Relaxed crystal structures

TaNbS (P4/nmm), relaxed in vdW-DF3-opt2:
{"group": "P4/nmm", "origin": 2, "cell": {"a": 3.323, "c": 9.089}, "sites": [["Ta", "2c", 0.25, 0.25, 0.0857], ["Nb", "2c", 0.25, 0.25, 0.7221], ["S", "2c", 0.25, 0.25, 0.3803]]}

TiTa3S2 (P4/nmm), relaxed in vdW-DF3-opt2:
{"group": "P4/nmm", "origin": 2, "cell": {"a": 3.301, "c": 18.356}, "sites": [["S", "2c", 0.25, 0.25, 0.0626], ["Ta", "2c", 0.25, 0.25, 0.8823], ["Ta", "2c", 0.25, 0.25, 0.2106], ["Ta", "2c", 0.25, 0.25, 0.7056], ["Ti", "2c", 0.25, 0.25, 0.3899], ["S", "2c", 0.25, 0.25, 0.5645]]}

ZrTa3S2 (P4/nmm), no spin, relaxed in vdW-DF3-opt2:
{"group": "P4/nmm", "origin": 2, "cell": {"a": 3.387, "c": 18.3}, "sites": [["S", "2c", 0.25, 0.25, 0.0609], ["Ta", "2c", 0.25, 0.25, 0.8865], ["Ta", "2c", 0.25, 0.25, 0.2062], ["Ta", "2c", 0.25, 0.25, 0.7125], ["Zr", "2c", 0.25, 0.25, 0.3887], ["S", "2c", 0.25, 0.25, 0.5635]]}

TaWS (P4/nmm), relaxed in vdW-DF3-opt2:
{"group": "P4/nmm", "origin": 2, "cell": {"a": 3.263, "c": 9.198}, "sites": [["W", "2c", 0.25, 0.25, 0.0771], ["Ta", "2c", 0.25, 0.25, 0.7401], ["S", "2c", 0.25, 0.25, 0.3695]]}

TiWS (P4/nmm), no spin, relaxed in vdW-DF3-opt2:
{"group": "P4/nmm", "origin": 2, "cell": {"a": 3.236, "c": 8.996}, "sites": [["W", "2c", 0.25, 0.25, 0.0788], ["Ti", "2c", 0.25, 0.25, 0.7347], ["S", "2c", 0.25, 0.25, 0.3626]]}

Pb2TaS2 (P63/mmc), relaxed in vdW-DF3-opt2:
{"group": "P6_3/mmc", "cell": {"a": 3.359, "c": 24.219}, "sites": [["Ta", "2b", 0, 0, 0.25], ["S", "4f", "1/3", "2/3", 0.1862], ["Pb", "4f", "1/3", "2/3", 0.065]]}

Pb3Ta2S4 (R-3m), relaxed in vdW-DF3-opt2:
{"group": "R-3m", "cell": {"a": 3.356, "c": 62.939}, "sites": [["Pb", "3a", 0, 0, 0], ["S", "6c", 0, 0, 0.0466], ["Ta", "6c", 0, 0, 0.4045], ["S", "6c", 0, 0, 0.0956], ["Pb", "6c", 0, 0, 0.1419]]}

Pb3Ta2S4 (R-3m), relaxed in r2SCAN+rVV10:
{"group": "R-3m", "cell": {"a": 3.355, "c": 62.478}, "sites": [["Pb", "3a", 0, 0, 0], ["S", "6c", 0, 0, 0.0468], ["Ta", "6c", 0, 0, 0.4048], ["S", "6c", 0, 0, 0.0959], ["Pb", "6c", 0, 0, 0.1417]]}

Sn3Ta2S4 (R-3m), relaxed in vdW-DF3-opt2:
{"group": "R-3m", "cell": {"a": 3.311, "c": 61.312}, "sites": [["Sn", "3a", 0, 0, 0], ["S", "6c", 0, 0, 0.0462], ["Ta", "6c", 0, 0, 0.4051], ["S", "6c", 0, 0, 0.0972], ["Sn", "6c", 0, 0, 0.1424]]}

In3Ta2S4 (R-3m), relaxed in vdW-DF3-opt2:
{"group": "R-3m", "cell": {"a": 3.299, "c": 61.627}, "sites": [["In", "3a", 0, 0, 0], ["S", "6c", 0, 0, 0.0468], ["Ta", "6c", 0, 0, 0.4056], ["S", "6c", 0, 0, 0.0977], ["In", "6c", 0, 0, 0.1424]]}

Pb3Ta2SeS3 (R3m), relaxed in vdW-DF3-opt2:
{"group": "R3m", "cell": {"a": 3.38, "c": 63.459}, "sites": [["Pb", "3a", 0, 0, 0], ["Se", "3a", 0, 0, 0.0484], ["Ta", "3a", 0, 0, 0.4087], ["S", "3a", 0, 0, 0.0992], ["Pb", "3a", 0, 0, 0.1447], ["S", "3a", 0, 0, 0.9543], ["Ta", "3a", 0, 0, 0.5966], ["S", "3a", 0, 0, 0.9059], ["Pb", "3a", 0, 0, 0.8602]]}

Pb3Ta2S4 (R-3m), relaxed in vdW-DF3-opt2:
{"group": "R-3m", "cell": {"a": 3.357, "c": 125.425}, "sites": [["Pb", "3a", 0, 0, 0], ["S", "6c", 0, 0, 0.0233], ["Ta", "6c", 0, 0, 0.3689], ["S", "6c", 0, 0, 0.0479], ["Pb", "6c", 0, 0, 0.0712], ["S", "6c", 0, 0, 0.0945], ["Ta", "6c", 0, 0, 0.7735], ["S", "6c", 0, 0, 0.1191], ["Pb", "6c", 0, 0, 0.1425], ["Pb", "3b", 0, 0, 0.5]]}

Pb3Ta2S4 (P-3m1), relaxed in vdW-DF3-opt2:
{"group": "P-3m1", "cell": {"a": 3.359, "c": 20.715}, "sites": [["Pb", "1a", 0, 0, 0], ["S", "2c", 0, 0, 0.1412], ["Ta", "2d", "1/3", "2/3", 0.2159], ["S", "2c", 0, 0, 0.2905], ["Pb", "2d", "1/3", "2/3", 0.4286]]}
